Relaxed surfaces of LiSi3GeAs4 (Pbam)

Miller indices refer to the conventional cell with roughly a = 7.6 Å, b = 29.1 Å, c = 3.7 Å. A slab's termination, or an adsorbate's site, needn't be the most stable one. Unless it was free, the lattice is the bulk crystal's, which may come from another functional.

A (141) slab (64 As, 16 Ge, 16 Li and 48 Si atoms), relaxed in r2SCAN+rVV10 with the first 58 atoms held:
144
Lattice="8.4408 0 0 -1.9714 32.0714 0 0 0 26.2331" pbc="T T F"
As 1.222 30.738 10.875
As 4.518 2.361 11.008
As 0.353 27.179 11.047
Si 2.447 9.899 11.073
As 7.042 14.578 11.146
As -0.032 3.18 11.204
As 2.147 15.57 11.237
As 4.997 7.399 11.299
As 3.444 19.167 11.311
As 6.293 10.996 11.373
As 0.032 23.385 11.406
As 1.399 11.987 11.464
Si 5.994 16.667 11.537
As 3.923 24.204 11.603
As 6.116 31.458 11.563
As 5.247 27.899 11.736
As 1.106 8.084 11.788
Si 5.274 13.109 11.789
Ge 2.872 6.218 11.883
Si 4.521 9.559 12.028
Li 5.983 22.628 11.987
Si 4.241 0.333 12.193
Li 0.954 19.227 12.264
Si 1.373 28.882 12.368
Ge 6.284 3.516 12.478
Si 0.508 25.354 12.557
Si 4.344 31.907 13.077
Ge 0.54 21.674 13.156
Si 3.479 28.379 13.266
Li 5.87 5.962 13.37
Si 2.582 24.857 13.44
Li 0.841 2.562 13.647
Si 2.302 15.631 13.605
Si 1.55 12.08 13.844
As 5.717 17.105 13.846
Ge 3.952 18.972 13.751
As -0.395 29.361 13.898
As 2.901 0.985 14.031
Si 0.829 8.522 14.097
As -1.264 25.803 14.071
As 6.791 1.804 14.227
As 5.424 13.202 14.17
As 3.379 6.022 14.323
As 0.53 14.194 14.261
As 1.827 17.791 14.334
As 4.676 9.619 14.396
As 6.856 22.009 14.43
As -0.218 10.611 14.487
Si 4.377 15.291 14.56
As 2.305 22.828 14.626
As 4.499 30.081 14.586
As 7.93 6.708 14.811
Si 3.656 11.733 14.813
As 3.63 26.523 14.759
Ge 1.255 4.841 14.906
Li 4.366 21.251 15.01
Si 2.904 8.182 15.052
Li -0.663 17.851 15.287
As -0.23 12.089 6.859
Si 5.588 31.485 6.976
As 0.902 15.687 7.139
As 1.068 19.705 7.47
Si -0.759 14.2 7.599
Si -0.044 17.729 7.592
Si 0.19 3.014 7.668
As 3.237 32.009 7.74
Li 4.07 5.12 7.839
As 6.953 8.428 7.764
Li 0.905 9.86 7.801
Si 6.69 10.659 7.807
As 6.376 3.613 7.891
As 1.424 4.87 7.911
As 2.565 28.418 7.983
Ge -0.526 21.393 8.092
Si 4.879 27.867 8.074
As 0.831 0.823 8.165
As 1.703 24.751 8.24
As 6.443 29.567 8.248
As 4.638 16.659 8.327
As 5.642 20.401 8.316
As 3.963 13.245 8.631
Si 6.385 18.225 8.587
As 5.546 25.784 8.58
Ge 4.725 7.586 8.797
As 3.265 9.659 8.826
Li -0.737 24.254 8.772
Si 5.849 14.685 8.963
Li 2.939 20.716 9.068
Si 5.86 1.665 9.195
Si 4.995 11.214 9.234
Si 3.025 30.311 9.376
Ge 7.875 4.961 9.512
Si 2.101 26.619 9.513
Ge 2.167 23.126 10.02
Si 7.927 1.203 10.069
Li 7.479 7.55 10.278
Si 5.095 29.767 10.25
Li 2.384 3.892 10.424
Si 4.173 26.218 10.435
Si 3.932 16.987 10.595
As -1.102 18.388 10.793
Si 3.177 13.47 10.872
Ge 5.672 20.316 10.898
Si 0.665 31.038 15.207
Si -0.239 27.506 15.392
Ge 4.623 2.126 15.515
Si -1.114 23.997 15.562
Si 2.726 30.507 16.083
Si 1.87 27.08 16.25
Ge -1.177 20.551 16.327
Si 1.797 13.996 16.407
Si 0.947 23.48 16.422
Li 3.824 4.468 16.739
Si 0.954 10.527 16.674
Li 7.729 1.152 16.824
As 3.551 15.53 16.811
Ge 2.135 17.608 16.823
Ge 5.489 18.783 16.8
Si 0.382 7.024 17.029
As 2.83 11.975 17.038
As -0.5 31.622 17.145
As 5.302 0.342 17.275
As 2.155 8.554 17.304
As -1.497 28.099 17.37
As 1.215 4.917 17.489
As 6.006 24.373 17.5
Ge 7.421 3.864 17.616
Li 5.977 15.414 17.649
As 2.44 28.832 17.716
As 5.069 20.917 17.768
As 0.5 21.608 17.803
Si -0.735 25.963 17.779
Ge 3.152 1.309 17.853
Si 0.13 14.573 17.861
As -0.092 16.825 17.895
Li 2.614 20.021 17.893
As 1.548 25.301 17.858
Si 7.555 11.026 18.028
Si 6.836 7.516 18.068
As 5.778 5.496 18.209
Si 0.154 29.588 18.444
As 5.887 9.549 18.523
As 6.994 13.154 18.719
Si 6.798 22.407 18.784

A (100) slab (32 As, 8 Ge, 8 Li and 24 Si atoms), relaxed in r2SCAN+rVV10:
72
Lattice="3.6948 0 0 0 29.1891 0 0 0 30.0552" pbc="T T F"
As 1.847 12.624 6.867
As 0 15.794 7.002
As 0 9.272 7.288
As 1.847 19.161 7.609
Si 0 11.52 7.881
Si 1.847 14.689 8.033
Si 0 17.808 8.242
Ge 1.847 8.543 8.755
Ge 1.847 20.698 9.599
Li 1.847 6.185 9.704
Li 1.847 23.214 9.681
Si 0 11.448 10.198
Si 1.847 14.585 10.379
Si 0 17.675 10.547
As 1.847 1.949 10.839
As 1.847 10.109 10.802
As 0 27.98 10.988
As 0 19.946 11.098
As 0 5.279 11.355
As 0 13.49 11.406
As 1.847 16.633 11.607
As 1.847 24.639 11.73
Si 0 3.013 11.89
Si 1.847 29.079 12.033
Si 0 26.001 12.277
Ge 1.847 6.139 12.824
Li 1.847 8.808 13.02
Li 1.847 20.379 12.971
Ge 1.847 22.954 13.678
Si 0 3.129 14.199
Si 1.847 0.006 14.38
As 1.847 12.563 14.435
As 0 15.696 14.637
Si 0 26.092 14.582
As 1.847 4.489 14.781
As 0 9.228 14.939
As 0 23.822 15.116
As 1.847 19.084 15.275
As 0 1.101 15.419
Si 0 11.497 15.473
As 1.847 27.158 15.62
Si 1.847 14.6 15.675
Si 0 17.724 15.857
Ge 1.847 8.36 16.377
Li 1.847 23.402 17.035
Li 1.847 5.785 17.085
Ge 1.847 20.734 17.232
Si 0 11.406 17.778
Si 1.847 14.485 18.022
Si 0 17.608 18.165
As 1.847 10.045 18.325
As 1.847 2.039 18.448
As 0 28.084 18.649
As 0 19.874 18.701
As 0 5.352 18.957
As 0 13.385 19.067
As 1.847 16.544 19.217
As 1.847 24.704 19.253
Si 0 3.081 19.508
Si 1.847 29.179 19.677
Si 0 26.043 19.857
Li 1.847 8.62 20.374
Li 1.847 20.78 20.351
Ge 1.847 6.103 20.457
Ge 1.847 23.137 21.3
Si 0 3.214 21.813
Si 1.847 0.095 22.023
Si 0 26.115 22.174
As 1.847 4.566 22.446
As 0 23.866 22.768
As 0 1.199 23.053
As 1.847 27.219 23.188

A (121) slab (64 As, 16 Ge, 16 Li and 48 Si atoms), relaxed in r2SCAN+rVV10 with the first 54 atoms held:
144
Lattice="8.4408 0 0 3.2347 29.9357 0 0 0 26.596" pbc="T T F"
Si 7.508 15.52 10.919
As 1.283 2 11.055
As 5.174 2.841 11.082
Ge 8.078 5.953 11.133
As 7.033 17.783 11.196
Li 9.572 21.308 11.159
Si 4.097 24.094 11.167
Si 7.068 27.2 11.25
As 3.194 28.289 11.671
Si 6.756 12.091 11.87
As 5.736 14.245 11.851
Si 9.583 15.38 11.923
As 2.19 13.255 11.962
Li 4.543 18.034 12.118
Si 6.171 23.785 12.133
As 8.088 29.133 12.2
Ge 3.049 3.427 12.261
Ge 4.129 20.61 12.497
Si 1.006 0.252 12.626
Li 2.635 6.003 12.641
As 10.765 24.839 12.559
Si 6.035 8.657 12.836
As 4.988 10.782 12.796
As 1.441 9.792 12.908
Si 8.862 11.946 12.889
As 7.219 25.683 13.088
Si 3.344 26.773 13.508
Li 6.047 2.729 13.599
As 8.586 6.254 13.562
Ge 7.54 18.084 13.626
Si 6.316 29.879 13.592
As 10.445 21.196 13.677
As 5.894 22.038 13.704
Si 8.11 8.517 13.84
As 4.695 7.025 13.902
As 9.306 16.275 14.096
Si 5.891 14.783 14.158
As 8.107 1.262 14.294
As 3.556 2.104 14.321
Ge 6.461 5.216 14.372
As 5.415 17.046 14.436
Li 7.954 20.571 14.399
Si 10.92 23.356 14.406
Si 5.451 26.462 14.489
As 10.017 27.552 14.91
Si 5.139 11.354 15.109
As 4.119 13.508 15.09
As 9.013 12.518 15.201
Si 7.966 14.643 15.162
Li 2.925 17.297 15.357
Si 4.554 23.048 15.372
As 6.471 28.396 15.439
Ge 1.432 2.689 15.501
Ge 2.511 19.873 15.736
Si 7.037 26.219 6.372
As 3.286 7.641 6.7
As 8.282 23.997 6.956
As 5.982 22.96 7.068
Li 0.77 4.122 7.328
As 8.263 8.784 7.394
As 6.592 3.742 7.48
Si 5.31 1.916 7.577
Si 2.095 9.287 7.63
Ge 2.591 19.575 7.568
As 3.079 2.584 7.751
As 4.166 17.878 7.781
As 8.73 18.634 7.81
Ge 1.264 6.726 7.902
Li 10.615 22.294 7.895
Si 5.774 25.085 8.086
Si 7.635 27.895 8.086
Si 8.494 12.758 8.346
Si 9.24 16.478 8.342
As 5.341 28.804 8.346
As 3.833 13.882 8.487
As 9.239 29.773 8.473
As 7.483 14.974 8.62
Si 3.044 16.05 8.706
Li 6.245 18.911 8.863
Ge 4.625 4.25 9.036
Li 4.249 7.107 9.113
Ge 6.005 21.498 9.181
Si 7.74 24.682 9.153
As 3.827 25.614 9.336
Si 2.633 0.93 9.421
As 3.005 10.469 9.501
Si 7.699 9.447 9.613
As 6.736 11.601 9.555
Si 2.097 12.736 9.579
As 8.83 26.67 9.826
Li 7.585 3.41 10.168
Si 4.713 0.661 10.347
Ge 9.18 18.762 10.34
As 3.716 21.948 10.315
Si 4.942 27.49 10.279
As 1.806 6.978 10.386
As 6.332 7.78 10.645
Si 1.318 9.243 10.636
As 7.63 22.806 10.594
As 2.52 16.959 10.88
As 9.045 24.156 15.603
Li 0.973 5.268 15.931
Si 11.069 29.438 15.851
Si 4.44 7.918 16.015
Si 7.274 11.177 16.056
As 8.269 9.027 16.193
As 3.584 10.108 16.342
As 5.627 24.927 16.349
Si 10.143 25.983 16.635
As 4.469 21.19 16.85
Si 4.669 29.079 16.834
As 6.914 5.499 16.851
Ge 5.68 17.315 16.92
Li 4.483 1.892 16.974
Si 6.448 7.761 17.105
As 8.944 20.632 17.233
As 3.084 6.358 17.253
As 7.417 15.477 17.346
Li 6.531 19.731 17.449
Si 3.773 14.182 17.462
Si 9.515 22.925 17.524
As 1.937 1.294 17.627
Si 3.784 25.695 17.649
As 6.555 0.229 17.69
Ge 4.766 4.569 17.738
As 3.505 16.446 17.748
Si 5.977 13.735 17.78
Ge 8.171 1.949 18.325
Si 4.938 10.456 18.359
As 6.949 11.723 18.36
Si 3.097 22.385 18.392
As 8.819 26.585 18.442
As 2.004 12.992 18.515
Li 9.752 15.537 18.68
As 4.316 27.713 18.726
Ge 2.429 20.068 18.778
Si 3.426 7.975 18.927
Li 7.065 4.187 19.057
As 5.721 8.433 19.322
Si 2.968 11.134 19.359
Si 10.4 28.318 19.381
As 3.48 24.363 19.625
As 9.395 24.425 19.555
As 1.721 9.237 19.763

A (131) slab (64 As, 16 Ge, 16 Li and 48 Si atoms), relaxed in r2SCAN+rVV10 with the first 51 atoms held:
144
Lattice="8.4408 0 0 -3.5888 30.8435 0 0 0 26.5967" pbc="T T F"
As 4.518 2.914 11.011
As -0.032 3.748 11.126
As 1.106 8.685 11.226
Si 2.582 25.539 11.226
As -0.395 30.067 11.241
Si 4.521 10.176 11.321
Ge 0.54 22.344 11.256
Ge 2.872 6.837 11.504
As -1.264 26.543 11.761
As 8.088 0.007 11.855
Ge 3.952 19.713 12.113
Si 2.302 16.374 12.295
Si 4.241 1.011 12.39
Ge 6.284 4.206 12.36
As 5.717 17.865 12.39
As 3.63 27.327 12.376
As -1.585 22.802 12.49
As 2.305 23.636 12.605
As 1.827 18.595 12.809
Si 1.55 12.864 12.881
Si -0.245 28.366 12.908
Li 5.87 6.729 13.009
As 5.424 14.012 13.095
As 0.53 15.008 13.088
Li 4.366 22.105 13.142
Si 6.316 0.603 13.318
Si 4.377 16.129 13.279
Si -1.11 24.874 13.442
Si 0.829 9.348 13.481
Li 0.841 3.372 13.618
As 4.676 10.469 13.672
As -0.218 11.465 13.665
Li -0.663 18.748 13.751
Si 3.656 12.613 13.879
Si 1.862 27.954 13.852
As 3.379 6.882 13.951
As 2.901 1.84 14.155
As 6.791 2.674 14.27
As -0.511 7.612 14.37
Ge -1.078 21.27 14.4
Si 0.965 24.466 14.37
As -2.013 28.993 14.384
Si 2.904 9.103 14.465
Ge 1.255 5.764 14.647
As -2.882 25.469 14.905
As 2.882 29.777 14.999
Ge 2.334 18.639 15.257
Si 0.685 15.3 15.439
As 4.1 16.791 15.534
As 2.013 26.253 15.519
As 5.238 21.729 15.634
Si 1.682 26.339 6.542
As -0.634 12.81 6.853
Si 6.492 10.934 7.103
As 6.805 8.717 7.22
As 3.844 13.659 7.51
Si 3.973 30.392 7.454
Si 0.171 3.232 7.617
Li 4.054 5.514 7.557
As 1.422 5.081 7.67
Ge 1.924 24.109 7.702
As 6.363 3.856 7.778
Si 6.174 14.064 7.833
As 5.204 0.182 7.984
As 2.901 9.879 8.064
Si 4.572 11.503 8.187
Si 3.224 26.794 8.212
As 0.832 1.09 8.35
Ge 4.619 8.021 8.294
Li 3.226 22.083 8.56
As 0.814 27.471 8.65
As 4.774 28.525 8.789
Si 3.838 17.463 9.034
Ge -0.567 5.384 9.246
Si 5.858 2.055 9.27
As -1.219 19.027 9.26
As -0.012 23.89 9.293
Ge 5.638 20.717 9.362
As 3.837 24.844 9.398
As 3.384 19.679 9.614
Li 7.485 8.182 9.695
Si 3.169 14.044 9.778
As -1.474 15.109 9.812
Li -2.457 23.38 9.847
Si 1.419 29.497 9.778
As 2.079 16.145 9.929
Si 5.91 17.263 10.066
Si 7.916 1.67 10.203
As 6.013 11.58 10.191
Li 2.392 4.436 10.268
Si 2.46 10.388 10.337
Si 0.492 25.875 10.35
As 1.426 12.535 10.49
Li 0.867 19.811 10.602
Si 3.492 29.032 10.705
As 5.047 7.962 10.809
Si 5.239 13.742 10.788
Li 5.191 5.625 15.378
Si -0.934 30.781 15.522
Ge 4.62 3.054 15.571
As 0.743 22.546 15.737
Si -0.061 11.743 15.973
As 0.162 17.517 15.959
Si -1.848 27.287 16.042
Li 2.8 21.026 16.211
As 3.759 12.932 16.273
Si 2.749 15.083 16.419
Si 1.115 30.296 16.444
Si -2.688 23.789 16.519
As -0.823 13.915 16.569
Si -0.759 8.237 16.695
As 3.053 9.316 16.839
Li 7.832 2.139 16.897
As 6.615 10.399 16.931
Si 0.252 26.94 16.949
Si 2.009 11.424 16.976
Li 6.082 17.497 17.093
As 1.742 5.872 17.156
As 1.524 0.649 17.447
As 5.371 1.436 17.44
Ge -0.414 4.75 17.42
Si -0.628 23.376 17.449
As 6.382 6.431 17.511
Si 1.265 8.066 17.815
Ge 5.541 20.426 17.776
Li 4.041 5.06 17.934
As -3.119 27.978 17.962
Ge 3.236 2.373 18.069
As 0.843 28.807 18.24
Ge 0.666 17.44 18.429
As 4.387 24.27 18.391
Si 0.618 13.965 18.566
Si -2.342 25.89 18.592
As 2.317 15.563 18.702
As -0.045 25.319 18.709
Si -0.997 11.403 18.917
Si -1.448 29.567 18.932
As -1.051 21.686 19.013
As 1.327 11.804 19.248
As -1.581 16.726 19.484
As 5.051 22.169 19.563
Si -1.275 14.516 19.7
Li -0.679 19.222 19.722
As 5.831 12.665 19.949

A (101) slab (64 As, 16 Ge, 16 Li and 48 Si atoms), relaxed in r2SCAN+rVV10:
144
Lattice="8.4408 0 0 0 29.1891 0 0 0 27.6468" pbc="T T F"
As 5.81 0.762 7.068
As 8.319 0.725 7.188
As 5.126 23.765 7.154
As 1.108 10.084 7.292
Si 1.34 15.753 7.479
Li 2.63 5.944 7.953
Li 2.548 23.672 8.057
Si 6.159 25.559 8.11
Si 6.026 2.796 8.158
Ge 2.619 8.575 8.181
Si 0.027 25.891 8.304
Ge 2.299 20.875 8.397
As 0.333 5.05 8.469
Si 8.228 2.806 8.624
As 4.309 26.998 8.639
As 4.436 12.926 8.754
As 0.401 13.808 8.833
As 0.158 19.72 8.812
As 4.748 4.548 8.883
Si 2.874 14.638 8.851
As 3.987 19.337 8.941
As 0.514 28.241 8.929
Si 1.044 11.488 9.135
Si 0.807 17.465 9.178
Si 5.265 29.096 9.262
Ge 5.643 23.025 9.436
Ge 6.754 6.019 9.557
Li 6.129 8.689 9.668
Li 6.202 20.371 9.683
As 3.417 1.096 10.227
Si 3.1 11.657 10.165
As 3.623 9.377 10.333
Si 2.765 17.899 10.316
As 7.494 24.766 10.321
As 7.378 16.624 10.39
Si 7.308 29.032 10.387
As 8.074 10.203 10.579
As 3.539 23.824 10.607
As 3.813 15.801 10.745
As 8.265 1.953 10.834
Si 4.44 3.16 10.829
Si 4.082 26.078 10.809
Li 1.023 5.771 10.994
Si 0.001 14.62 11.002
Ge 0.624 20.704 11.136
Ge 1.422 8.506 11.357
Li 1.008 23.303 11.38
Si 6.147 25.984 11.846
Si 6.502 3.107 11.898
As 2.294 27.178 11.917
As 6.989 5.373 12.026
As 6.653 13.45 12.004
Si 2.127 14.72 12.018
As 3.055 4.543 12.14
As 2.366 19.208 12.235
As 6.942 19.976 12.29
Si 3.404 0.045 12.39
As 3.119 12.591 12.378
Si 7.438 17.708 12.487
As 7.287 27.956 12.479
Si 7.733 11.421 12.566
Li 4.306 8.796 12.839
Ge 4.053 22.985 12.911
Ge 4.808 6.201 13.012
Li 4.449 20.416 13.097
As 1.636 1.203 13.49
Si 5.501 29.134 13.518
Si 1.368 11.535 13.582
As 5.672 16.628 13.631
Si 1.036 17.822 13.578
As 1.85 9.254 13.747
As 5.839 24.61 13.75
As 6.367 10.016 13.897
As 1.916 23.849 13.9
As 6.535 2.033 14.016
Si 2.73 3.228 14.069
Si 6.706 14.54 14.129
Si 2.398 26.129 14.065
As 2.13 15.797 14.157
Li 7.758 5.822 14.549
Ge 7.399 20.795 14.635
Ge 8.153 8.39 14.736
Li 7.901 23.39 14.808
Si 4.473 26.015 15.081
Si 4.769 3.114 15.16
As 4.92 13.362 15.168
Si 0.362 14.64 15.256
As 0.647 27.186 15.269
As 1.399 4.613 15.412
As 5.265 5.382 15.357
As 0.71 19.138 15.507
Si 1.639 0.125 15.629
As 5.218 19.967 15.621
As 5.553 28.044 15.642
As 1.472 12.583 15.729
Si 5.704 17.701 15.749
Si 6.059 11.389 15.801
Li 2.758 8.708 16.267
Ge 2.344 23.1 16.29
Ge 3.142 6.109 16.51
Si 3.764 0.025 16.645
Li 2.743 20.365 16.653
Si 8.125 11.483 16.837
As 3.942 16.548 16.813
Si 7.767 17.754 16.818
As 8.394 1.206 16.902
As 0.227 9.229 17.04
As 4.133 24.797 17.068
As 4.829 2.03 17.257
Si 1.001 3.305 17.331
As 4.713 10.172 17.326
Si 4.899 14.438 17.26
As 0.143 23.972 17.314
As 0.348 15.691 17.42
Si 0.666 26.252 17.481
Li 6.005 5.777 17.964
Li 6.077 23.283 17.978
Ge 5.453 20.613 18.09
Ge 6.564 8.43 18.211
Si 6.942 14.501 18.385
Si 2.959 2.871 18.468
Si 2.722 26.083 18.512
As 8.22 4.743 18.706
As 3.251 13.647 18.717
Si 0.891 0.043 18.796
As 3.608 5.126 18.835
As 7.458 19.143 18.763
As 3.365 28.402 18.814
As 7.771 27.521 18.892
As 7.897 12.403 19.008
Si 3.979 17.401 19.022
As 3.433 19.644 19.178
Ge 1.467 6.28 19.25
Si 3.739 11.296 19.343
Si 6.048 10.964 19.537
Si 6.18 17.39 19.489
Ge 1.147 23.17 19.465
Li 1.217 9.077 19.59
Li 1.136 20.539 19.694
Si 2.426 1.158 20.168
As 2.658 24.678 20.354
As 7.081 9.17 20.493
As 3.888 15.319 20.459
As 6.397 15.357 20.579
